Relaxed structures from a DFT study of the fcc Rh(111) / 2 atomic planes of bcc Ta(110) / fcc Rh(111) junction

They can include metastable forms and reference structures, such as a clean host or a free molecule. Learned potentials proposed many of the starting structures, and made any amorphous part.

The stack (Rh110Ta18), relaxed in r2SCAN under constraints:
128
Lattice="4.6611 0 0 -2.3306 14.8112 0 0 0 38" pbc="T T F"
Rh 3.109 0 6.5
Rh 0.778 1.346 6.5
Rh 3.109 2.693 6.5
Rh 0.778 4.039 6.5
Rh 3.109 5.386 6.5
Rh 0.778 6.732 6.5
Rh 3.109 8.079 6.5
Rh 0.778 9.425 6.5
Rh -1.552 10.772 6.5
Rh 0.778 12.118 6.5
Rh -1.552 13.465 6.5
Rh 1.555 0 8.692
Rh 3.885 1.346 8.692
Rh 1.555 2.693 8.692
Rh 3.885 4.039 8.692
Rh 1.555 5.386 8.692
Rh -0.776 6.732 8.692
Rh 1.555 8.079 8.692
Rh -0.776 9.425 8.692
Rh 1.555 10.772 8.692
Rh -0.776 12.118 8.692
Rh 1.555 13.465 8.692
Rh 2.323 1.348 10.849
Rh 2.329 6.737 10.842
Rh 0.008 8.088 10.842
Rh 2.346 9.434 10.849
Rh 0.011 13.458 10.842
Rh -2.329 14.809 10.841
Rh -0.013 2.696 10.857
Rh 2.317 4.04 10.858
Rh -0.01 5.386 10.851
Rh 0.018 10.774 10.856
Rh 2.348 12.113 10.851
Rh 3.101 0.015 13.023
Rh 0.747 1.365 13.04
Rh 3.075 5.374 13.042
Rh 0.764 6.723 13.024
Rh 3.124 8.075 13.021
Rh 0.816 9.428 13.043
Rh 0.82 12.122 13.046
Rh -1.531 13.474 13.023
Rh 3.073 2.701 13.064
Rh 0.742 4.037 13.065
Rh -1.503 10.775 13.064
Rh -0.828 6.765 15.228
Rh 1.591 8.121 15.232
Rh 1.607 13.427 15.244
Rh -0.81 14.783 15.218
Rh 3.777 1.316 15.308
Rh 1.433 5.422 15.318
Rh -0.684 9.44 15.34
Rh 1.412 2.681 15.371
Rh 3.739 4.056 15.373
Rh 1.661 10.775 15.395
Rh -0.677 12.114 15.354
Ta 0.478 0.919 17.492
Ta 2.853 2.543 17.536
Ta 0.516 4.149 17.536
Ta 2.789 5.787 17.49
Ta 0.367 7.459 17.469
Ta 2.618 9.113 17.525
Ta 2.623 12.377 17.527
Ta 0.385 14.061 17.469
Ta 0.258 10.74 17.56
Ta 0.271 5.827 19.846
Ta 2.593 7.435 19.843
Ta -1.803 14.047 19.82
Ta 2.831 0.863 19.853
Ta 0.421 2.516 19.911
Ta 2.66 4.188 19.893
Ta 0.305 9.057 19.886
Ta 2.727 10.724 19.912
Ta 0.49 12.409 19.856
Rh 1.468 0.547 22.037
Rh 1.707 5.929 22.009
Rh -0.626 7.304 22.009
Rh -0.867 12.684 22.03
Rh 1.455 14.022 21.985
Rh 3.852 1.865 22.146
Rh -0.65 4.564 22.065
Rh 1.671 8.67 22.069
Rh 1.511 11.371 22.14
Rh 1.61 3.22 22.155
Rh -0.732 10.014 22.161
Rh -0.032 0.558 24.337
Rh 2.371 4.612 24.34
Rh 0.043 5.949 24.317
Rh 2.373 7.285 24.316
Rh 0.038 8.622 24.34
Rh 2.296 12.675 24.336
Rh -0.043 14.022 24.317
Rh 2.321 1.911 24.36
Rh 0.02 3.263 24.358
Rh 2.347 9.971 24.357
Rh -0.013 11.323 24.358
Rh 3.1 0.552 26.532
Rh 0.777 1.898 26.54
Rh 3.117 3.249 26.539
Rh 0.795 4.6 26.531
Rh 3.129 5.946 26.523
Rh 0.798 7.29 26.524
Rh 3.124 8.638 26.532
Rh 0.784 9.988 26.54
Rh -1.557 11.339 26.539
Rh 0.768 12.684 26.531
Rh -1.564 14.024 26.525
Rh 1.561 0.561 28.689
Rh 3.891 1.907 28.689
Rh 1.561 3.254 28.689
Rh 3.891 4.6 28.689
Rh 1.561 5.947 28.689
Rh -0.77 7.293 28.689
Rh 1.561 8.639 28.689
Rh -0.77 9.986 28.689
Rh 1.561 11.332 28.689
Rh -0.77 12.679 28.689
Rh 1.561 14.025 28.689
Rh 0.007 0.561 30.882
Rh 2.337 1.907 30.882
Rh 0.007 3.254 30.882
Rh 2.337 4.6 30.882
Rh 0.007 5.947 30.882
Rh 2.337 7.293 30.882
Rh 0.007 8.639 30.882
Rh 2.337 9.986 30.882
Rh 0.007 11.332 30.882
Rh 2.337 12.679 30.882
Rh 0.007 14.025 30.882

The stack (Rh110Ta18), relaxed in r2SCAN under constraints:
128
Lattice="4.6611 0 0 -2.3306 14.8112 0 0 0 38" pbc="T T F"
Rh 3.109 0 6.5
Rh 0.778 1.346 6.5
Rh 3.109 2.693 6.5
Rh 0.778 4.039 6.5
Rh 3.109 5.386 6.5
Rh 0.778 6.732 6.5
Rh 3.109 8.079 6.5
Rh 0.778 9.425 6.5
Rh -1.552 10.772 6.5
Rh 0.778 12.118 6.5
Rh -1.552 13.465 6.5
Rh 1.555 0 8.692
Rh 3.885 1.346 8.692
Rh 1.555 2.693 8.692
Rh 3.885 4.039 8.692
Rh 1.555 5.386 8.692
Rh -0.776 6.732 8.692
Rh 1.555 8.079 8.692
Rh -0.776 9.425 8.692
Rh 1.555 10.772 8.692
Rh -0.776 12.118 8.692
Rh 1.555 13.465 8.692
Rh 2.345 1.34 10.85
Rh 0.006 2.687 10.844
Rh 2.327 4.038 10.846
Rh 2.325 9.427 10.849
Rh 0.003 10.778 10.844
Rh 2.342 12.127 10.848
Rh -0.01 5.388 10.855
Rh 2.318 6.734 10.861
Rh -0.011 8.079 10.858
Rh 0.016 13.47 10.855
Rh -2.313 14.81 10.856
Rh 0.809 1.352 13.041
Rh 3.115 2.704 13.027
Rh 0.758 4.055 13.033
Rh 0.752 9.414 13.039
Rh -1.554 10.764 13.026
Rh 0.802 12.116 13.034
Rh 3.155 0.003 13.064
Rh 3.077 5.399 13.053
Rh 0.746 6.736 13.072
Rh 3.076 8.073 13.061
Rh -1.509 13.467 13.058
Rh 1.567 2.662 15.233
Rh 1.544 10.808 15.23
Rh 3.957 1.328 15.307
Rh 3.82 4.011 15.26
Rh 1.437 5.358 15.334
Rh -0.86 9.463 15.283
Rh -0.717 12.151 15.278
Rh 1.651 0.002 15.385
Rh -0.915 6.73 15.374
Rh 1.428 8.108 15.351
Rh 1.647 13.47 15.37
Ta 0.243 0.109 17.544
Ta 2.636 1.762 17.516
Ta 0.41 3.425 17.498
Ta 2.834 5.073 17.517
Ta 0.549 6.696 17.525
Ta 2.855 8.313 17.52
Ta 0.442 9.954 17.502
Ta 2.666 11.614 17.506
Ta 0.256 13.273 17.539
Ta 2.574 0.11 19.853
Ta 0.304 1.763 19.88
Ta 2.739 3.426 19.898
Ta 0.503 5.074 19.879
Ta 2.879 6.697 19.87
Ta 0.525 8.313 19.874
Ta 2.774 9.953 19.893
Ta 0.338 11.613 19.892
Ta -2.074 13.273 19.859
Rh 3.979 0.007 22.012
Rh 1.414 6.735 22.021
Rh -0.906 8.113 22.042
Rh -0.686 13.476 22.028
Rh 1.625 1.334 22.089
Rh 1.488 4.016 22.137
Rh 3.766 5.362 22.062
Rh 1.467 9.469 22.11
Rh 1.61 12.157 22.121
Rh 3.896 2.667 22.163
Rh -0.791 10.813 22.166
Rh 0.822 0.008 24.332
Rh 0.744 5.404 24.342
Rh 3.074 6.741 24.323
Rh 0.743 8.078 24.333
Rh 0.819 13.472 24.339
Rh 3.138 1.357 24.355
Rh 0.782 2.71 24.369
Rh 3.086 4.06 24.362
Rh 3.08 9.419 24.356
Rh 0.773 10.769 24.369
Rh -1.531 12.121 24.363
Rh 2.345 0.004 26.539
Rh 0.012 1.345 26.546
Rh -0.005 4.044 26.549
Rh 2.318 5.393 26.54
Rh -0.015 6.739 26.534
Rh 2.317 8.084 26.537
Rh -0.008 9.432 26.546
Rh 0.009 12.132 26.548
Rh 2.345 13.475 26.541
Rh 2.335 2.692 26.552
Rh 2.331 10.783 26.551
Rh 3.883 0.005 28.703
Rh 1.553 1.352 28.703
Rh 3.883 2.698 28.703
Rh 1.553 4.045 28.703
Rh -0.778 5.391 28.703
Rh 1.553 6.738 28.703
Rh -0.778 8.084 28.703
Rh 1.553 9.431 28.703
Rh -0.778 10.777 28.703
Rh 1.553 12.124 28.703
Rh -0.778 13.47 28.703
Rh 0.776 0.005 30.895
Rh 3.107 1.352 30.895
Rh 0.776 2.698 30.895
Rh 3.107 4.045 30.895
Rh 0.776 5.391 30.895
Rh 3.107 6.738 30.895
Rh 0.776 8.084 30.895
Rh 3.107 9.431 30.895
Rh 0.776 10.777 30.895
Rh -1.554 12.124 30.895
Rh 0.776 13.47 30.895

The stack (Rh110Ta18), relaxed in r2SCAN under constraints:
128
Lattice="4.6611 0 0 -2.3306 14.8112 0 0 0 38" pbc="T T F"
Rh 3.109 0 6.5
Rh 0.778 1.346 6.5
Rh 3.109 2.693 6.5
Rh 0.778 4.039 6.5
Rh 3.109 5.386 6.5
Rh 0.778 6.732 6.5
Rh 3.109 8.079 6.5
Rh 0.778 9.425 6.5
Rh -1.552 10.772 6.5
Rh 0.778 12.118 6.5
Rh -1.552 13.465 6.5
Rh 1.555 0 8.692
Rh 3.885 1.346 8.692
Rh 1.555 2.693 8.692
Rh 3.885 4.039 8.692
Rh 1.555 5.386 8.692
Rh -0.776 6.732 8.692
Rh 1.555 8.079 8.692
Rh -0.776 9.425 8.692
Rh 1.555 10.772 8.692
Rh -0.776 12.118 8.692
Rh 1.555 13.465 8.692
Rh 4.658 0.003 10.844
Rh 2.337 1.355 10.841
Rh 0.014 2.702 10.848
Rh 2.343 6.725 10.843
Rh 0.003 8.075 10.84
Rh 2.324 9.427 10.847
Rh 2.348 4.042 10.856
Rh 0.017 5.382 10.852
Rh -0.012 10.775 10.856
Rh 2.317 12.119 10.859
Rh -0.01 13.465 10.852
Rh 0.79 1.342 13.021
Rh 3.144 2.696 13.038
Rh 0.803 6.74 13.025
Rh 3.105 8.093 13.02
Rh 0.75 9.444 13.035
Rh -1.586 13.455 13.046
Rh 0.76 14.801 13.027
Rh 0.827 4.043 13.063
Rh 3.152 5.389 13.051
Rh -1.587 10.783 13.06
Rh 0.743 12.118 13.068
Rh 1.488 0.032 15.241
Rh 3.908 1.389 15.222
Rh 1.536 8.048 15.211
Rh 1.64 2.713 15.322
Rh -0.713 6.699 15.26
Rh -0.874 9.394 15.288
Rh 1.428 13.5 15.332
Rh 3.989 4.043 15.395
Rh 1.654 5.386 15.368
Rh 1.417 10.755 15.36
Rh -0.922 12.13 15.377
Ta 2.716 0.669 17.465
Ta 0.293 2.347 17.51
Ta 0.276 5.608 17.543
Ta 2.695 7.273 17.477
Ta 0.465 8.944 17.48
Ta 2.85 10.573 17.528
Ta 0.525 12.176 17.54
Ta -1.853 13.801 17.502
Ta 2.582 3.983 17.56
Ta 0.255 0.666 19.811
Ta 0.52 7.283 19.844
Ta 2.858 8.885 19.847
Ta 0.294 13.843 19.849
Ta 2.614 2.299 19.854
Ta 0.369 3.968 19.916
Ta 2.795 5.649 19.89
Ta 0.487 10.505 19.893
Ta 2.725 12.168 19.916
Rh 1.66 0.662 21.967
Rh 3.978 1.998 22.021
Rh -0.933 7.378 21.998
Rh 1.4 8.758 22.001
Rh 1.652 14.137 22.017
Rh 1.593 3.312 22.146
Rh 1.426 6.009 22.054
Rh -0.896 10.129 22.063
Rh -0.728 12.827 22.142
Rh 3.83 4.67 22.154
Rh 1.511 11.471 22.163
Rh 3.163 0.66 24.313
Rh 0.822 2.003 24.339
Rh 3.067 6.059 24.346
Rh 0.731 7.394 24.314
Rh 3.062 8.734 24.313
Rh 0.738 10.07 24.345
Rh -1.508 14.128 24.339
Rh 3.131 3.352 24.365
Rh 0.766 4.709 24.366
Rh -1.561 11.422 24.367
Rh 0.802 12.779 24.367
Rh 1.566 0.662 26.521
Rh 3.893 2.007 26.526
Rh 1.556 3.357 26.541
Rh 3.882 4.708 26.544
Rh 1.55 6.055 26.535
Rh -0.778 7.398 26.527
Rh 1.552 8.738 26.527
Rh -0.779 10.081 26.536
Rh 1.553 11.428 26.545
Rh -0.773 12.779 26.54
Rh 1.563 14.129 26.526
Rh -0.004 0.664 28.691
Rh 2.327 2.01 28.691
Rh -0.004 3.357 28.691
Rh 2.327 4.703 28.691
Rh -0.004 6.05 28.691
Rh 2.327 7.396 28.691
Rh -0.004 8.743 28.691
Rh 2.327 10.089 28.691
Rh -0.004 11.436 28.691
Rh 2.327 12.782 28.691
Rh -0.004 14.129 28.691
Rh 3.103 0.664 30.883
Rh 0.773 2.01 30.883
Rh 3.103 3.357 30.883
Rh 0.773 4.703 30.883
Rh 3.103 6.05 30.883
Rh 0.773 7.396 30.883
Rh 3.103 8.743 30.883
Rh 0.773 10.089 30.883
Rh -1.558 11.436 30.883
Rh 0.773 12.782 30.883
Rh -1.558 14.129 30.883

The stack (Rh108Ta18), relaxed in r2SCAN under constraints:
126
Lattice="4.6611 0 0 -2.3306 14.8112 0 0 0 38" pbc="T T F"
Rh 3.109 0 6.5
Rh 0.778 1.346 6.5
Rh 3.109 2.693 6.5
Rh 0.778 4.039 6.5
Rh 3.109 5.386 6.5
Rh 0.778 6.732 6.5
Rh 3.109 8.079 6.5
Rh 0.778 9.425 6.5
Rh -1.552 10.772 6.5
Rh 0.778 12.118 6.5
Rh -1.552 13.465 6.5
Rh 1.555 0 8.692
Rh 3.885 1.346 8.692
Rh 1.555 2.693 8.692
Rh 3.885 4.039 8.692
Rh 1.555 5.386 8.692
Rh -0.776 6.732 8.692
Rh 1.555 8.079 8.692
Rh -0.776 9.425 8.692
Rh 1.555 10.772 8.692
Rh -0.776 12.118 8.692
Rh 1.555 13.465 8.692
Rh 2.323 1.341 10.845
Rh -0.001 2.689 10.843
Rh 2.336 4.037 10.849
Rh 0.004 8.083 10.848
Rh 2.328 9.432 10.844
Rh -0.009 10.779 10.847
Rh 2.319 14.808 10.85
Rh 0.008 5.386 10.856
Rh 2.338 6.735 10.855
Rh 2.319 12.123 10.851
Rh -0.012 13.466 10.852
Rh 3.039 0.016 13.047
Rh 0.74 1.365 13.031
Rh 3.108 2.711 13.028
Rh 0.81 4.052 13.045
Rh 3.132 8.075 13.04
Rh 0.768 9.418 13.027
Rh -1.6 10.765 13.034
Rh 3.158 5.392 13.064
Rh 0.824 6.735 13.061
Rh 0.701 12.114 13.052
Rh -1.638 13.471 13.058
Rh 4.349 0.325 15.281
Rh 1.947 1.972 15.284
Rh -0.472 3.64 15.282
Rh 1.806 5.288 15.282
Rh -0.517 6.914 15.282
Rh 1.874 8.556 15.283
Rh -0.368 10.224 15.284
Rh 2.029 11.882 15.279
Rh -0.286 13.512 15.278
Ta 2.009 0.349 17.285
Ta 4.279 1.988 17.279
Ta 1.88 3.628 17.271
Ta -0.492 5.276 17.274
Ta 1.847 6.926 17.281
Ta -0.431 8.568 17.279
Ta 1.969 10.207 17.271
Ta -0.307 11.855 17.273
Ta 2.039 13.512 17.281
Ta 4.377 0.339 19.627
Ta -0.507 3.657 19.625
Ta 1.777 5.281 19.603
Ta -0.535 6.902 19.614
Ta 1.879 8.547 19.645
Ta -0.329 10.21 19.641
Ta 2.091 11.864 19.595
Ta -0.224 13.501 19.588
Ta 1.929 2.004 19.654
Rh -1.648 13.414 21.746
Rh 0.898 3.954 21.802
Rh 3.246 5.327 21.759
Rh 0.908 6.705 21.778
Rh 0.686 12.065 21.763
Rh 0.703 14.742 21.825
Rh 0.764 1.258 21.921
Rh 3.176 2.611 21.896
Rh 3.199 8.059 21.858
Rh 0.794 9.404 21.927
Rh -1.611 10.749 21.869
Rh 3.882 1.303 24.118
Rh 1.578 2.655 24.11
Rh 3.923 4 24.088
Rh 1.593 5.337 24.067
Rh -0.738 6.673 24.078
Rh 1.586 8.014 24.104
Rh -0.769 9.364 24.117
Rh 1.536 10.716 24.11
Rh -0.813 12.067 24.082
Rh 1.514 13.413 24.074
Rh -0.803 14.761 24.102
Rh 2.332 1.29 26.296
Rh 0.011 2.642 26.293
Rh 2.348 3.991 26.284
Rh 0.021 5.336 26.277
Rh 2.35 6.681 26.281
Rh 0.013 8.029 26.291
Rh 2.334 9.381 26.297
Rh -0.005 10.731 26.293
Rh 2.321 12.074 26.284
Rh -0.01 13.412 26.282
Rh 2.324 14.753 26.29
Rh 0.783 1.297 28.445
Rh 3.113 2.644 28.445
Rh 0.783 3.99 28.445
Rh 3.113 5.337 28.445
Rh 0.783 6.683 28.445
Rh 3.113 8.03 28.445
Rh 0.783 9.376 28.445
Rh -1.548 10.723 28.445
Rh 0.783 12.069 28.445
Rh -1.548 13.416 28.445
Rh 0.783 14.762 28.445
Rh 3.89 1.297 30.637
Rh 1.559 2.644 30.637
Rh 3.89 3.99 30.637
Rh 1.559 5.337 30.637
Rh -0.771 6.683 30.637
Rh 1.559 8.03 30.637
Rh -0.771 9.376 30.637
Rh 1.559 10.723 30.637
Rh -0.771 12.069 30.637
Rh 1.559 13.416 30.637
Rh -0.771 14.762 30.637

One of the parted halves (Rh55Ta18), relaxed in r2SCAN with the first 22 atoms held:
73
Lattice="4.6611 0 0 -2.3306 14.8112 0 0 0 38" pbc="T T F"
Rh 3.109 0 6.5
Rh 0.778 1.346 6.5
Rh 3.109 2.693 6.5
Rh 0.778 4.039 6.5
Rh 3.109 5.386 6.5
Rh 0.778 6.732 6.5
Rh 3.109 8.079 6.5
Rh 0.778 9.425 6.5
Rh -1.552 10.772 6.5
Rh 0.778 12.118 6.5
Rh -1.552 13.465 6.5
Rh 1.555 0 8.692
Rh 3.885 1.346 8.692
Rh 1.555 2.693 8.692
Rh 3.885 4.039 8.692
Rh 1.555 5.386 8.692
Rh -0.776 6.732 8.692
Rh 1.555 8.079 8.692
Rh -0.776 9.425 8.692
Rh 1.555 10.772 8.692
Rh -0.776 12.118 8.692
Rh 1.555 13.465 8.692
Rh 2.329 6.736 10.845
Rh 0.007 8.086 10.845
Rh 0.01 13.458 10.846
Rh -2.33 14.808 10.844
Rh 2.323 1.348 10.85
Rh -0.012 2.695 10.858
Rh 2.317 4.04 10.859
Rh -0.009 5.386 10.852
Rh 2.344 9.432 10.854
Rh 0.016 10.773 10.86
Rh 2.346 12.113 10.855
Rh 3.105 0.011 13.027
Rh 0.752 1.361 13.038
Rh 3.079 5.375 13.043
Rh 0.768 6.724 13.029
Rh 3.124 8.077 13.028
Rh 0.813 9.429 13.047
Rh -1.532 13.47 13.031
Rh 3.077 2.701 13.059
Rh 0.746 4.037 13.063
Rh -1.508 10.774 13.067
Rh 0.816 12.12 13.053
Rh -0.829 6.761 15.233
Rh 1.58 8.114 15.241
Rh -0.811 14.787 15.224
Rh 3.784 1.32 15.29
Rh 1.442 5.417 15.308
Rh -0.704 9.435 15.334
Rh 1.594 13.438 15.258
Rh 1.421 2.678 15.355
Rh 3.748 4.053 15.361
Rh 1.639 10.774 15.388
Rh -0.698 12.119 15.355
Ta 0.444 0.891 17.501
Ta 2.834 2.528 17.531
Ta 0.509 4.145 17.534
Ta 2.791 5.778 17.506
Ta 0.37 7.441 17.491
Ta 2.614 9.103 17.535
Ta 2.6 12.38 17.546
Ta 0.347 14.036 17.498
Ta 0.248 10.743 17.567
Ta 2.745 0.868 19.757
Ta 0.464 2.508 19.77
Ta 2.799 4.16 19.772
Ta 0.424 5.805 19.757
Ta 2.7 7.435 19.753
Ta 0.323 9.072 19.765
Ta 2.622 10.738 19.778
Ta 0.312 12.408 19.771
Ta -1.972 14.049 19.757

One of the parted halves (Rh55), relaxed in r2SCAN with the first 22 atoms held:
55
Lattice="4.6611 0 0 -2.3306 14.8112 0 0 0 38" pbc="T T F"
Rh 1.561 0.561 28.689
Rh 3.891 1.907 28.689
Rh 1.561 3.254 28.689
Rh 3.891 4.6 28.689
Rh 1.561 5.947 28.689
Rh -0.77 7.293 28.689
Rh 1.561 8.639 28.689
Rh -0.77 9.986 28.689
Rh 1.561 11.332 28.689
Rh -0.77 12.679 28.689
Rh 1.561 14.025 28.689
Rh 0.007 0.561 30.882
Rh 2.337 1.907 30.882
Rh 0.007 3.254 30.882
Rh 2.337 4.6 30.882
Rh 0.007 5.947 30.882
Rh 2.337 7.293 30.882
Rh 0.007 8.639 30.882
Rh 2.337 9.986 30.882
Rh 0.007 11.332 30.882
Rh 2.337 12.679 30.882
Rh 0.007 14.025 30.882
Rh 1.565 0.555 22.173
Rh 3.896 1.902 22.173
Rh 1.565 3.248 22.173
Rh 3.896 4.594 22.173
Rh 1.565 5.941 22.173
Rh -0.765 7.287 22.173
Rh 1.565 8.634 22.173
Rh -0.765 9.98 22.173
Rh 1.565 11.327 22.173
Rh -0.765 12.673 22.173
Rh 1.565 14.02 22.173
Rh 0.01 0.557 24.323
Rh 2.34 1.903 24.323
Rh 0.01 3.25 24.322
Rh 2.341 4.596 24.322
Rh 0.01 5.943 24.322
Rh 2.34 7.289 24.323
Rh 0.01 8.636 24.322
Rh 2.34 9.982 24.322
Rh 0.01 11.329 24.323
Rh 2.34 12.675 24.322
Rh 0.01 14.022 24.322
Rh 3.115 0.559 26.509
Rh 0.785 1.906 26.509
Rh 3.115 3.252 26.509
Rh 0.785 4.599 26.509
Rh 3.115 5.945 26.509
Rh 0.785 7.292 26.509
Rh 3.115 8.638 26.509
Rh 0.785 9.984 26.509
Rh -1.546 11.331 26.509
Rh 0.785 12.677 26.509
Rh -1.546 14.024 26.509
